Relaxed surfaces of LaNiIn (P-62m)

Miller indices refer to the conventional cell with roughly a = 7.6 Å, c = 4.1 Å. A slab's termination, or an adsorbate's site, needn't be the most stable one. Unless it was free, the lattice is the bulk crystal's, which may come from another functional.

A (11-21) slab with N added as an adsorbate (In9La9NNi9), relaxed in RPBE with the first 14 atoms held:
28
Lattice="8.7422 0 0 -1.5037 8.6119 0 0 0 22.698" pbc="T T F"
In 0.305 0.363 6.574
Ni 5.877 6.992 6.851
La 2.393 2.847 7.221
In 5.641 4.257 7.201
In 3.223 6.289 7.201
La 5.851 0.851 7.765
La -0.168 5.911 7.765
Ni 2.837 0.086 8.031
Ni -0.403 2.81 8.031
Ni 3.823 4.549 9.416
In 5.61 6.674 9.378
La 0.492 0.586 9.89
In 3.698 1.87 10.137
In 1.206 3.965 10.137
La 6.611 3.589 10.463
La 2.443 7.166 10.533
Ni 6.199 0.516 10.805
Ni -0.537 6.241 10.776
Ni 1.948 2.271 12.163
In 3.702 4.403 12.357
N 3.953 8.161 12.452
La 5.81 6.898 12.733
In 8.169 1.721 12.986
In 0.281 8.276 12.976
Ni 6.441 3.793 13.117
Ni 2.635 6.824 13.158
La 0.491 4.908 13.253
La 4.689 1.368 13.463

A (11-21) slab with N added as an adsorbate (In9La9NNi9), relaxed in RPBE with the first 15 atoms held:
28
Lattice="8.7422 0 0 -1.5037 8.6119 0 0 0 22.698" pbc="T T F"
La 4.785 1.407 6.926
La 0.563 4.955 6.926
Ni 6.379 3.874 7.004
Ni 2.719 6.95 7.004
In 8.159 1.747 7.193
In 0.318 8.338 7.193
La 5.848 6.957 7.608
In 3.737 4.445 7.81
Ni 1.959 2.331 8.001
Ni 6.283 0.541 9.378
Ni -0.548 6.282 9.378
La 6.661 3.604 9.615
La 2.404 7.182 9.615
In 3.698 1.87 10.061
In 1.206 3.965 10.061
La 0.454 0.571 10.392
In 5.534 6.626 10.75
Ni 3.729 4.479 10.819
Ni 8.008 3.258 12.051
Ni 1.407 8.512 12.192
La -0.156 5.947 12.303
N -0.105 1.567 12.589
La 6.292 0.805 12.665
In 5.561 4.205 12.865
La 2.077 2.617 13.04
In 3.207 6.245 12.979
Ni 5.851 6.901 13.352
In -0.919 8.512 14.102
